Relaxed structures from a DFT study of the Cu vacancy at the 1/2⟨110⟩ edge dislocation in Cu (Fm-3m)

They can include metastable forms and reference structures, such as a clean host or a free molecule. Learned potentials proposed many of the starting structures, and made any amorphous part.

The defect in the dipole's cell (Cu743), relaxed in PBEsol with the first 504 atoms held:
743
Lattice="39.2928 0 0 0.0652 24.6673 2.1821 0 0 8.7284" pbc="T T T"
Cu 5.089 1.185 0.643
Cu 7.713 1.241 0.63
Cu 12.999 1.242 0.629
Cu 15.63 1.194 0.639
Cu 10.354 1.254 0.627
Cu 18.799 7.198 0.646
Cu 26.096 0.787 0.714
Cu 28.706 0.751 0.716
Cu 23.487 0.863 0.704
Cu 20.872 0.974 0.684
Cu 2.47 1.083 0.664
Cu 18.251 1.096 0.66
Cu 4.413 7.314 0.707
Cu 16.393 7.328 0.745
Cu 6.801 7.376 0.841
Cu 14.007 7.36 0.882
Cu 9.194 7.347 0.952
Cu 11.606 7.337 0.968
Cu 11.69 3.262 1.247
Cu 1.09 3.043 1.344
Cu 19.637 3.057 1.338
Cu 3.714 3.163 1.313
Cu 6.355 3.248 1.277
Cu 14.358 3.248 1.267
Cu 17.007 3.177 1.303
Cu 9.016 3.266 1.251
Cu 25.071 9.005 1.345
Cu 27.552 8.967 1.328
Cu 27.433 2.8 1.384
Cu 30.016 2.782 1.385
Cu 32.599 2.797 1.386
Cu 35.184 2.846 1.381
Cu 22.25 2.94 1.364
Cu 24.846 2.852 1.379
Cu 37.776 2.931 1.367
Cu 22.6 9.085 1.366
Cu 20.147 9.207 1.397
Cu 3.089 9.328 1.43
Cu 17.708 9.346 1.448
Cu 22.742 15.31 1.433
Cu 5.526 9.432 1.498
Cu 15.269 9.433 1.52
Cu 20.303 15.45 1.482
Cu 15.375 15.643 1.532
Cu 17.848 15.568 1.511
Cu 7.921 15.679 1.546
Cu 12.893 15.679 1.548
Cu 10.399 9.442 1.607
Cu 12.832 9.444 1.587
Cu 7.966 9.455 1.571
Cu 10.407 15.689 1.554
Cu 10.356 5.27 1.825
Cu 13.034 5.269 1.841
Cu 4.961 5.233 1.935
Cu 15.742 5.24 1.909
Cu 7.671 5.276 1.856
Cu 21.044 5.02 2.031
Cu 38.989 5.01 2.039
Cu 2.3 5.124 2.001
Cu 18.425 5.138 1.986
Cu 28.745 4.833 2.072
Cu 31.298 4.831 2.073
Cu 23.625 4.925 2.056
Cu 26.189 4.862 2.068
Cu 33.853 4.858 2.071
Cu 36.414 4.918 2.061
Cu 23.883 11.112 2.106
Cu 26.346 11.054 2.075
Cu 21.429 11.22 2.137
Cu 24.061 17.325 2.143
Cu 18.982 11.357 2.171
Cu 4.266 11.46 2.203
Cu 6.72 11.522 2.248
Cu 16.533 11.468 2.212
Cu 21.652 17.459 2.234
Cu 24.803 23.457 2.235
Cu 22.181 23.559 2.213
Cu 19.561 23.681 2.189
Cu 3.9 23.779 2.171
Cu 16.947 23.789 2.17
Cu 6.506 23.856 2.16
Cu 9.114 23.892 2.158
Cu 11.727 23.894 2.159
Cu 14.338 23.862 2.16
Cu 9.175 11.532 2.286
Cu 11.625 11.528 2.291
Cu 14.078 11.518 2.26
Cu 19.193 17.585 2.266
Cu 6.636 17.729 2.274
Cu 14.188 17.732 2.275
Cu 16.699 17.677 2.273
Cu 9.154 17.755 2.276
Cu 11.671 17.755 2.277
Cu 3.779 1.138 2.835
Cu 6.399 1.22 2.817
Cu 14.316 1.224 2.814
Cu 16.941 1.15 2.831
Cu 9.031 1.251 2.81
Cu 11.678 1.251 2.809
Cu 24.998 6.94 2.784
Cu 27.512 6.899 2.781
Cu 30.03 6.886 2.78
Cu 32.547 6.896 2.782
Cu 35.064 6.934 2.784
Cu 22.495 7.017 2.787
Cu 37.572 7.008 2.784
Cu 0.765 7.115 2.794
Cu 20.02 7.13 2.805
Cu 3.209 7.248 2.841
Cu 25.143 13.148 2.826
Cu 24.791 0.82 2.893
Cu 27.4 0.765 2.898
Cu 22.18 0.915 2.877
Cu 1.16 1.023 2.858
Cu 19.562 1.036 2.854
Cu 17.591 7.269 2.869
Cu 22.69 13.235 2.871
Cu 20.244 13.369 2.907
Cu 17.794 13.494 2.938
Cu 5.608 7.36 2.953
Cu 15.2 7.36 2.996
Cu 5.47 13.57 2.965
Cu 7.936 13.607 2.993
Cu 10.403 13.612 3.007
Cu 12.869 13.604 2.997
Cu 15.334 13.572 2.97
Cu 20.692 19.578 3.042
Cu 18.099 19.684 3.009
Cu 7.864 19.8 2.985
Cu 10.417 19.815 2.985
Cu 12.971 19.803 2.987
Cu 15.529 19.76 2.993
Cu 12.81 7.347 3.118
Cu 7.995 7.365 3.088
Cu 23.334 19.458 3.099
Cu 10.399 7.336 3.155
Cu 7.683 3.263 3.444
Cu 10.353 3.264 3.428
Cu 13.026 3.259 3.437
Cu 20.946 2.996 3.534
Cu 39.077 2.984 3.539
Cu 2.4 3.104 3.512
Cu 18.324 3.12 3.504
Cu 5.032 3.214 3.477
Cu 15.685 3.222 3.467
Cu 23.833 9.04 3.537
Cu 26.311 8.982 3.518
Cu 28.795 8.958 3.506
Cu 26.14 2.821 3.565
Cu 28.725 2.787 3.567
Cu 31.308 2.786 3.568
Cu 33.891 2.817 3.567
Cu 23.549 2.892 3.555
Cu 36.479 2.884 3.558
Cu 21.371 9.142 3.562
Cu 1.87 9.259 3.587
Cu 18.926 9.278 3.602
Cu 4.307 9.389 3.643
Cu 23.96 15.253 3.582
Cu 21.523 15.38 3.643
Cu 14.05 9.445 3.74
Cu 16.489 9.4 3.664
Cu 6.747 9.452 3.719
Cu 19.077 15.513 3.68
Cu 16.613 15.611 3.704
Cu 6.678 15.664 3.721
Cu 9.164 15.687 3.733
Cu 11.65 15.686 3.735
Cu 14.135 15.665 3.723
Cu 22.108 21.536 3.732
Cu 19.487 21.659 3.703
Cu 6.545 21.821 3.673
Cu 14.296 21.827 3.674
Cu 16.885 21.76 3.683
Cu 9.128 21.856 3.671
Cu 11.711 21.858 3.672
Cu 9.183 9.448 3.778
Cu 11.615 9.441 3.786
Cu 24.745 21.429 3.769
Cu 9.018 5.274 4.016
Cu 11.693 5.269 4.009
Cu 17.093 5.196 4.133
Cu 6.315 5.265 4.074
Cu 14.385 5.262 4.051
Cu 24.909 4.889 4.246
Cu 35.132 4.884 4.25
Cu 22.338 4.968 4.228
Cu 37.699 4.961 4.234
Cu 0.993 5.065 4.204
Cu 19.741 5.077 4.194
Cu 3.622 5.183 4.154
Cu 27.468 4.844 4.253
Cu 30.021 4.828 4.255
Cu 32.575 4.841 4.255
Cu 25.114 11.077 4.273
Cu 22.654 11.16 4.304
Cu 20.205 11.288 4.336
Cu 5.203 23.822 4.347
Cu 15.642 23.831 4.346
Cu 7.809 23.879 4.34
Cu 10.42 23.897 4.341
Cu 13.033 23.882 4.341
Cu 17.758 11.419 4.373
Cu 5.492 11.499 4.407
Cu 15.305 11.501 4.418
Cu 22.862 17.388 4.38
Cu 20.428 17.526 4.438
Cu 26.115 23.425 4.424
Cu 23.492 23.503 4.407
Cu 20.87 23.62 4.383
Cu 18.253 23.739 4.361
Cu 7.948 11.531 4.452
Cu 10.4 11.53 4.475
Cu 12.851 11.526 4.461
Cu 17.949 17.636 4.453
Cu 7.895 17.745 4.457
Cu 12.93 17.747 4.459
Cu 15.445 17.709 4.456
Cu 10.413 17.758 4.459
Cu 20.872 0.974 5.048
Cu 2.47 1.083 5.029
Cu 18.251 1.096 5.024
Cu 5.089 1.185 5.007
Cu 7.713 1.241 4.994
Cu 12.999 1.242 4.993
Cu 15.63 1.194 5.003
Cu 10.354 1.254 4.991
Cu 26.254 6.915 4.964
Cu 28.771 6.889 4.962
Cu 31.288 6.888 4.963
Cu 33.806 6.911 4.966
Cu 23.744 6.974 4.967
Cu 36.32 6.966 4.966
Cu 21.253 7.069 4.975
Cu 38.819 7.058 4.969
Cu 1.993 7.179 4.992
Cu 18.799 7.198 5.011
Cu 23.916 13.183 5.031
Cu 26.096 0.787 5.079
Cu 28.706 0.751 5.08
Cu 23.487 0.863 5.068
Cu 4.413 7.314 5.071
Cu 16.393 7.328 5.109
Cu 21.467 13.3 5.072
Cu 19.02 13.436 5.105
Cu 16.565 13.54 5.136
Cu 6.801 7.376 5.206
Cu 14.007 7.36 5.246
Cu 6.703 13.594 5.162
Cu 9.17 13.612 5.185
Cu 11.636 13.61 5.187
Cu 14.101 13.593 5.167
Cu 22.005 19.517 5.248
Cu 19.391 19.634 5.205
Cu 16.812 19.727 5.182
Cu 6.586 19.781 5.169
Cu 9.141 19.811 5.166
Cu 11.694 19.812 5.167
Cu 14.249 19.785 5.171
Cu 9.194 7.347 5.316
Cu 11.606 7.337 5.332
Cu 24.681 19.411 5.322
Cu 6.355 3.248 5.641
Cu 14.358 3.248 5.632
Cu 9.016 3.266 5.615
Cu 11.69 3.262 5.612
Cu 27.433 2.8 5.749
Cu 35.184 2.846 5.746
Cu 22.25 2.94 5.728
Cu 24.846 2.852 5.743
Cu 37.776 2.931 5.731
Cu 1.09 3.043 5.708
Cu 19.637 3.057 5.702
Cu 3.714 3.163 5.677
Cu 17.007 3.177 5.668
Cu 25.071 9.005 5.709
Cu 27.552 8.967 5.693
Cu 22.6 9.085 5.73
Cu 30.016 2.782 5.75
Cu 32.599 2.797 5.75
Cu 20.147 9.207 5.761
Cu 3.089 9.328 5.794
Cu 17.708 9.346 5.812
Cu 22.742 15.31 5.798
Cu 20.303 15.45 5.846
Cu 5.526 9.432 5.862
Cu 15.269 9.433 5.884
Cu 7.966 9.455 5.936
Cu 15.375 15.643 5.896
Cu 17.848 15.568 5.875
Cu 7.921 15.679 5.91
Cu 10.407 15.689 5.918
Cu 12.893 15.679 5.912
Cu 23.424 21.477 5.933
Cu 20.795 21.598 5.898
Cu 18.184 21.713 5.874
Cu 5.251 21.791 5.859
Cu 7.837 21.843 5.854
Cu 13.003 21.847 5.855
Cu 15.589 21.798 5.86
Cu 10.42 21.861 5.854
Cu 10.399 9.442 5.971
Cu 12.832 9.444 5.951
Cu 7.671 5.276 6.22
Cu 10.356 5.27 6.189
Cu 13.034 5.268 6.205
Cu 18.425 5.138 6.35
Cu 4.961 5.233 6.299
Cu 15.742 5.24 6.273
Cu 28.745 4.833 6.436
Cu 31.298 4.831 6.437
Cu 23.625 4.925 6.421
Cu 26.189 4.862 6.432
Cu 33.853 4.858 6.435
Cu 36.414 4.918 6.425
Cu 21.044 5.02 6.395
Cu 38.989 5.01 6.403
Cu 2.3 5.124 6.365
Cu 26.346 11.054 6.439
Cu 23.883 11.112 6.471
Cu 21.429 11.22 6.501
Cu 18.982 11.357 6.535
Cu 24.061 17.325 6.507
Cu 3.9 23.779 6.536
Cu 16.947 23.789 6.534
Cu 6.506 23.856 6.524
Cu 9.114 23.892 6.523
Cu 11.727 23.894 6.523
Cu 14.338 23.862 6.525
Cu 4.266 11.46 6.567
Cu 6.72 11.522 6.612
Cu 9.175 11.532 6.65
Cu 14.078 11.518 6.624
Cu 16.533 11.468 6.577
Cu 21.652 17.459 6.599
Cu 19.193 17.585 6.631
Cu 6.636 17.729 6.638
Cu 14.188 17.732 6.639
Cu 16.699 17.677 6.637
Cu 9.154 17.755 6.641
Cu 11.671 17.755 6.642
Cu 24.803 23.457 6.599
Cu 22.181 23.559 6.577
Cu 19.561 23.681 6.553
Cu 11.625 11.528 6.655
Cu 24.998 6.94 7.148
Cu 27.512 6.899 7.145
Cu 30.03 6.886 7.144
Cu 32.547 6.896 7.146
Cu 35.064 6.934 7.148
Cu 37.572 7.008 7.148
Cu 22.18 0.915 7.241
Cu 1.16 1.023 7.222
Cu 19.562 1.036 7.218
Cu 3.779 1.138 7.199
Cu 6.399 1.22 7.181
Cu 14.316 1.224 7.178
Cu 16.941 1.15 7.195
Cu 9.031 1.251 7.173
Cu 11.678 1.251 7.173
Cu 22.495 7.017 7.151
Cu 0.765 7.115 7.157
Cu 20.02 7.13 7.168
Cu 3.209 7.248 7.204
Cu 17.591 7.269 7.233
Cu 25.143 13.148 7.19
Cu 22.69 13.235 7.235
Cu 24.791 0.82 7.256
Cu 27.4 0.765 7.262
Cu 5.608 7.36 7.316
Cu 20.244 13.369 7.271
Cu 17.794 13.494 7.303
Cu 5.47 13.57 7.33
Cu 15.334 13.572 7.334
Cu 7.864 19.8 7.349
Cu 10.417 19.815 7.349
Cu 15.2 7.36 7.36
Cu 7.936 13.607 7.357
Cu 10.403 13.612 7.371
Cu 12.869 13.604 7.362
Cu 20.692 19.578 7.406
Cu 18.099 19.684 7.374
Cu 12.971 19.803 7.351
Cu 15.529 19.76 7.357
Cu 10.399 7.336 7.519
Cu 12.809 7.347 7.482
Cu 7.995 7.365 7.452
Cu 23.334 19.458 7.463
Cu 5.032 3.214 7.841
Cu 15.685 3.222 7.83
Cu 7.683 3.263 7.808
Cu 10.353 3.264 7.792
Cu 13.026 3.259 7.801
Cu 26.14 2.821 7.929
Cu 28.725 2.787 7.931
Cu 31.308 2.786 7.932
Cu 33.891 2.817 7.931
Cu 23.549 2.892 7.919
Cu 36.479 2.884 7.921
Cu 20.946 2.996 7.898
Cu 39.077 2.984 7.902
Cu 2.4 3.104 7.875
Cu 18.324 3.12 7.868
Cu 23.833 9.04 7.901
Cu 26.311 8.982 7.882
Cu 28.795 8.958 7.869
Cu 21.371 9.142 7.926
Cu 23.96 15.253 7.947
Cu 1.87 9.259 7.951
Cu 18.926 9.278 7.965
Cu 4.307 9.389 8.007
Cu 16.489 9.4 8.028
Cu 21.523 15.379 8.007
Cu 19.077 15.513 8.045
Cu 6.545 21.821 8.037
Cu 14.296 21.827 8.038
Cu 16.885 21.76 8.048
Cu 9.128 21.856 8.036
Cu 11.711 21.858 8.036
Cu 9.183 9.448 8.142
Cu 14.05 9.445 8.104
Cu 6.747 9.452 8.083
Cu 16.613 15.611 8.069
Cu 6.678 15.664 8.086
Cu 9.164 15.687 8.098
Cu 11.65 15.686 8.099
Cu 14.135 15.665 8.088
Cu 24.745 21.429 8.134
Cu 22.108 21.536 8.097
Cu 19.487 21.659 8.067
Cu 11.615 9.441 8.15
Cu 6.315 5.265 8.438
Cu 9.018 5.274 8.38
Cu 11.693 5.269 8.373
Cu 14.385 5.262 8.414
Cu 3.622 5.183 8.518
Cu 17.093 5.196 8.497
Cu 27.468 4.844 8.616
Cu 30.021 4.828 8.618
Cu 32.575 4.841 8.619
Cu 24.909 4.889 8.609
Cu 35.132 4.884 8.613
Cu 22.338 4.968 8.592
Cu 37.699 4.961 8.597
Cu 0.993 5.065 8.568
Cu 19.741 5.077 8.558
Cu 25.114 11.077 8.637
Cu 22.654 11.16 8.668
Cu 20.205 11.288 8.699
Cu 17.758 11.419 8.737
Cu 22.862 17.388 8.744
Cu 20.87 23.62 8.748
Cu 18.253 23.739 8.725
Cu 5.203 23.822 8.711
Cu 15.642 23.831 8.711
Cu 7.809 23.879 8.705
Cu 10.42 23.897 8.706
Cu 13.033 23.882 8.706
Cu 5.492 11.499 8.771
Cu 7.948 11.531 8.816
Cu 10.4 11.53 8.839
Cu 12.851 11.526 8.825
Cu 15.305 11.501 8.782
Cu 20.428 17.526 8.803
Cu 17.949 17.636 8.818
Cu 7.895 17.745 8.822
Cu 12.93 17.747 8.823
Cu 15.445 17.709 8.821
Cu 10.413 17.758 8.824
Cu 26.115 23.425 8.789
Cu 23.492 23.503 8.771
Cu 26.254 6.915 9.328
Cu 28.771 6.889 9.326
Cu 31.288 6.888 9.327
Cu 33.806 6.911 9.329
Cu 23.744 6.974 9.331
Cu 36.32 6.966 9.33
Cu 21.253 7.069 9.338
Cu 38.819 7.058 9.332
Cu 1.993 7.179 9.356
Cu 23.916 13.183 9.396
Cu 21.467 13.3 9.436
Cu 19.02 13.436 9.47
Cu 16.565 13.54 9.501
Cu 6.703 13.594 9.527
Cu 9.17 13.612 9.549
Cu 14.101 13.593 9.532
Cu 16.812 19.727 9.546
Cu 6.586 19.781 9.534
Cu 9.141 19.811 9.531
Cu 11.694 19.812 9.532
Cu 14.249 19.785 9.536
Cu 11.636 13.61 9.552
Cu 22.005 19.517 9.613
Cu 19.391 19.634 9.57
Cu 24.681 19.411 9.687
Cu 18.184 21.713 10.239
Cu 5.251 21.791 10.224
Cu 7.837 21.843 10.218
Cu 13.003 21.847 10.22
Cu 15.589 21.798 10.224
Cu 10.42 21.861 10.219
Cu 23.424 21.477 10.297
Cu 20.795 21.598 10.263
Cu 31.323 0.748 0.716
Cu 33.93 0.778 0.717
Cu 36.532 0.851 0.705
Cu 39.141 0.959 0.685
Cu 30.038 8.956 1.321
Cu 32.525 8.966 1.326
Cu 35.008 9.001 1.341
Cu 37.483 9.075 1.359
Cu 0.648 9.191 1.385
Cu 25.183 15.217 1.362
Cu 37.36 15.302 1.443
Cu 0.505 15.44 1.497
Cu 2.961 15.56 1.52
Cu 5.436 15.642 1.533
Cu 28.869 17.307 1.901
Cu 31.3 17.313 1.879
Cu 33.722 17.294 1.917
Cu 26.459 17.281 2.004
Cu 28.812 11.035 2.052
Cu 31.277 11.035 2.051
Cu 33.744 11.055 2.07
Cu 36.21 11.105 2.102
Cu 38.666 11.207 2.132
Cu 1.818 11.343 2.166
Cu 36.054 17.291 2.203
Cu 27.431 23.405 2.246
Cu 30.076 23.393 2.248
Cu 32.726 23.392 2.246
Cu 35.344 23.437 2.236
Cu 37.953 23.537 2.208
Cu 1.283 23.666 2.188
Cu 38.44 17.448 2.259
Cu 1.611 17.575 2.276
Cu 4.116 17.67 2.275
Cu 27.599 13.12 2.782
Cu 30.05 13.116 2.762
Cu 32.501 13.119 2.775
Cu 34.957 13.142 2.82
Cu 30.014 0.746 2.898
Cu 32.626 0.759 2.901
Cu 35.23 0.81 2.897
Cu 37.837 0.905 2.88
Cu 37.411 13.222 2.872
Cu 0.56 13.36 2.912
Cu 3.009 13.486 2.941
Cu 0.142 19.565 3.032
Cu 2.733 19.672 3.005
Cu 5.304 19.753 2.99
Cu 36.793 19.436 3.087
Cu 26.037 19.383 3.18
Cu 28.729 19.375 3.224
Cu 31.393 19.378 3.223
Cu 34.107 19.361 3.164
Cu 31.272 15.2 3.445
Cu 31.281 8.957 3.504
Cu 33.767 8.977 3.514
Cu 36.248 9.031 3.532
Cu 26.403 15.2 3.507
Cu 28.839 15.203 3.453
Cu 33.71 15.203 3.482
Cu 38.715 9.128 3.553
Cu 36.144 15.234 3.591
Cu 38.572 15.376 3.661
Cu 1.727 15.508 3.694
Cu 4.195 15.607 3.71
Cu 38.021 21.522 3.722
Cu 1.35 21.647 3.699
Cu 3.954 21.75 3.682
Cu 27.4 21.386 3.8
Cu 30.069 21.384 3.811
Cu 32.749 21.373 3.796
Cu 35.395 21.412 3.773
Cu 27.652 17.293 4.127
Cu 30.066 17.31 4.064
Cu 32.473 17.293 4.079
Cu 27.58 11.042 4.244
Cu 30.045 11.033 4.231
Cu 32.511 11.037 4.24
Cu 34.978 11.069 4.268
Cu 37.439 11.148 4.3
Cu 0.595 11.277 4.331
Cu 25.259 17.288 4.257
Cu 34.844 17.273 4.271
Cu 3.04 11.409 4.366
Cu 37.223 17.386 4.442
Cu 28.751 23.396 4.431
Cu 31.401 23.39 4.429
Cu 34.034 23.413 4.428
Cu 36.651 23.494 4.408
Cu 39.267 23.607 4.38
Cu 2.592 23.726 4.361
Cu 0.369 17.522 4.461
Cu 2.86 17.628 4.461
Cu 5.375 17.704 4.457
Cu 31.277 13.113 4.947
Cu 26.372 13.129 4.985
Cu 28.826 13.118 4.951
Cu 33.73 13.123 4.973
Cu 36.183 13.174 5.03
Cu 31.321 0.747 5.08
Cu 33.928 0.777 5.082
Cu 36.531 0.851 5.072
Cu 39.144 0.962 5.052
Cu 38.627 13.297 5.077
Cu 1.78 13.43 5.11
Cu 4.237 13.536 5.136
Cu 38.137 19.514 5.236
Cu 1.446 19.625 5.2
Cu 4.022 19.718 5.178
Cu 35.465 19.387 5.322
Cu 27.392 19.374 5.393
Cu 30.068 19.374 5.411
Cu 32.754 19.361 5.38
Cu 30.058 15.204 5.627
Cu 32.489 15.189 5.639
Cu 30.038 8.956 5.686
Cu 32.525 8.965 5.692
Cu 35.008 9 5.706
Cu 37.483 9.075 5.725
Cu 0.648 9.193 5.75
Cu 25.183 15.217 5.728
Cu 27.624 15.2 5.658
Cu 34.921 15.21 5.727
Cu 37.344 15.315 5.819
Cu 0.492 15.45 5.864
Cu 2.954 15.564 5.886
Cu 5.433 15.642 5.898
Cu 36.717 21.467 5.929
Cu 39.341 21.592 5.894
Cu 2.657 21.704 5.873
Cu 26.07 21.399 5.969
Cu 28.736 21.382 5.99
Cu 31.412 21.374 5.987
Cu 34.075 21.374 5.97
Cu 28.856 17.306 6.27
Cu 31.266 17.303 6.256
Cu 33.63 17.255 6.334
Cu 28.814 11.038 6.418
Cu 31.28 11.037 6.417
Cu 33.745 11.056 6.436
Cu 26.453 17.281 6.371
Cu 36.208 11.107 6.467
Cu 38.664 11.211 6.497
Cu 1.817 11.345 6.53
Cu 35.958 17.322 6.615
Cu 38.401 17.464 6.644
Cu 1.598 17.58 6.646
Cu 4.112 17.671 6.641
Cu 27.432 23.404 6.61
Cu 30.077 23.389 6.612
Cu 32.721 23.391 6.611
Cu 35.341 23.439 6.602
Cu 37.961 23.549 6.578
Cu 1.287 23.671 6.554
Cu 27.602 13.122 7.147
Cu 30.058 13.124 7.129
Cu 32.507 13.128 7.142
Cu 37.834 0.9 7.242
Cu 34.956 13.152 7.188
Cu 37.408 13.228 7.236
Cu 30.016 0.744 7.261
Cu 32.628 0.756 7.264
Cu 35.23 0.806 7.26
Cu 0.557 13.365 7.277
Cu 3.008 13.487 7.305
Cu 36.817 19.449 7.449
Cu 0.15 19.572 7.398
Cu 2.737 19.674 7.37
Cu 5.305 19.753 7.355
Cu 34.121 19.296 7.547
Cu 26.04 19.385 7.544
Cu 28.74 19.374 7.59
Cu 31.42 19.362 7.585
Cu 28.853 15.208 7.82
Cu 31.297 15.221 7.815
Cu 31.282 8.96 7.869
Cu 33.767 8.981 7.88
Cu 36.247 9.034 7.897
Cu 38.714 9.13 7.917
Cu 26.408 15.201 7.871
Cu 33.734 15.237 7.87
Cu 36.134 15.253 7.959
Cu 38.561 15.385 8.025
Cu 3.956 21.75 8.047
Cu 1.72 15.509 8.058
Cu 4.192 15.607 8.074
Cu 35.39 21.381 8.13
Cu 38.032 21.525 8.094
Cu 1.356 21.649 8.066
Cu 27.403 21.385 8.163
Cu 30.08 21.377 8.172
Cu 32.758 21.359 8.158
Cu 30.1 17.315 8.433
Cu 27.667 17.293 8.491
Cu 32.58 17.311 8.477
Cu 27.579 11.043 8.608
Cu 30.045 11.035 8.596
Cu 32.512 11.047 8.606
Cu 34.977 11.079 8.633
Cu 25.265 17.288 8.621
Cu 37.438 11.153 8.664
Cu 0.596 11.274 8.694
Cu 3.041 11.407 8.729
Cu 39.27 23.608 8.748
Cu 2.594 23.727 8.727
Cu 37.104 17.382 8.783
Cu 0.337 17.519 8.82
Cu 2.85 17.627 8.823
Cu 5.372 17.704 8.82
Cu 28.755 23.393 8.793
Cu 31.406 23.385 8.792
Cu 34.037 23.403 8.788
Cu 36.645 23.478 8.77
Cu 26.372 13.13 9.349
Cu 28.827 13.119 9.314
Cu 31.278 13.123 9.312
Cu 33.732 13.141 9.343
Cu 36.185 13.182 9.395
Cu 38.634 13.29 9.439
Cu 1.785 13.425 9.473
Cu 4.238 13.535 9.499
Cu 4.019 19.716 9.543
Cu 35.425 19.289 9.648
Cu 38.11 19.488 9.6
Cu 1.437 19.619 9.563
Cu 27.389 19.375 9.754
Cu 30.065 19.379 9.774
Cu 32.732 19.381 9.755
Cu 27.626 15.2 10.021
Cu 30.063 15.208 9.991
Cu 32.502 15.211 10.007
Cu 34.936 15.233 10.073
Cu 2.654 21.7 10.237
Cu 26.071 21.399 10.332
Cu 34.086 21.367 10.326
Cu 36.696 21.434 10.284
Cu 39.331 21.579 10.257
Cu 28.735 21.385 10.353
Cu 31.405 21.386 10.355
